Relaxed structures from a DFT study of gaseous PbBr3; name: lead tribromide

They can include metastable forms and fragments. An ion may have rearranged or come apart. Learned potentials proposed many of the starting structures.

The neutral form of PbBr3 (3 Br and 1 Pb atoms, doublet), relaxed in ωB97X-D3(BJ):
4
pbc="F F F"
Pb -0.546 -0.036 -0.369
Br 1.334 -1.395 -1.445
Br 0.215 2.396 -0.154
Br -1.003 -0.965 1.968

The cation of PbBr3 (3 Br and 1 Pb atoms, charge +1, singlet), relaxed in ωB97X-D3(BJ):
4
pbc="F F F"
Pb -1.3 0.508 -0.594
Br 0.753 -1.719 -0.451
Br 0.475 2.265 -0.574
Br 0.072 -1.053 1.619

The anion of PbBr3 (3 Br and 1 Pb atoms, charge -1, singlet), relaxed in ωB97X-D3(BJ):
4
pbc="F F F"
Pb 0.805 0.07 0.543
Br 0.875 -1.398 -1.7
Br -0.272 2.302 -0.482
Br -1.409 -0.974 1.639
